Relaxed surfaces of Ti2V2C3 (R-3m)

Miller indices refer to the conventional cell with roughly a = 3.0 Å, c = 28.1 Å. A slab's termination, or an adsorbate's site, needn't be the most stable one. Unless it was free, the lattice is the bulk crystal's, which may come from another functional.

A (0001) slab (3 C, 2 Ti and 2 V atoms), relaxed in RPBE:
7
Lattice="3.0192 0 0 -1.5096 2.6147 0 0 0 21.9688" pbc="T T F"
V 0 0 7.421
C 0 1.743 8.339
Ti 1.51 0.872 9.774
C 0 0 10.984
Ti 0 1.743 12.195
C 1.51 0.872 13.63
V 0 0 14.548

A (0001) slab with CO added as an adsorbate (10 C, 1 O, 6 Ti and 6 V atoms), relaxed in RPBE with the first 12 atoms held:
23
Lattice="0 5.2295 0 -4.5289 2.6147 0 0 0 21.9688" pbc="T T F"
V 0 0 6.171
V -1.51 2.615 6.171
V -3.019 5.229 6.171
C -3.019 1.743 7.089
C 0 1.743 7.089
C -1.51 4.358 7.089
Ti -1.51 0.872 8.524
Ti -3.019 3.486 8.524
Ti 0 3.486 8.524
C 0 0 9.734
C -1.51 2.615 9.734
C -3.019 5.229 9.734
Ti 0 1.736 10.922
Ti -3.017 1.745 10.982
Ti -1.512 4.36 10.982
C -1.517 0.88 12.329
C -3.012 3.495 12.33
C 0 3.486 12.37
V -1.432 2.576 13.348
V -3.097 5.19 13.348
V -0.001 0.153 13.368
C -0.001 1.515 14.701
O -0.002 2.663 15.232

A (0001) slab with CO added as an adsorbate (10 C, 1 O, 6 Ti and 6 V atoms), relaxed in RPBE with the first 12 atoms held:
23
Lattice="0 5.2295 0 -4.5289 2.6147 0 0 0 21.9688" pbc="T T F"
V 0 0 6.171
V -1.51 2.615 6.171
V -3.019 5.229 6.171
C -3.019 1.743 7.089
C 0 1.743 7.089
C -1.51 4.358 7.089
Ti -1.51 0.872 8.524
Ti -3.019 3.486 8.524
Ti 0 3.486 8.524
C 0 0 9.734
C -1.51 2.615 9.734
C -3.019 5.229 9.734
Ti -3.019 1.743 10.95
Ti 0 1.743 10.95
Ti -1.51 4.358 10.95
C -1.524 0.88 12.364
C -3.005 3.494 12.364
C 0 3.47 12.364
V 0 0 13.308
V -1.51 2.615 13.306
V -3.019 5.229 13.306
C 0 0 15.284
O 0 0 16.453
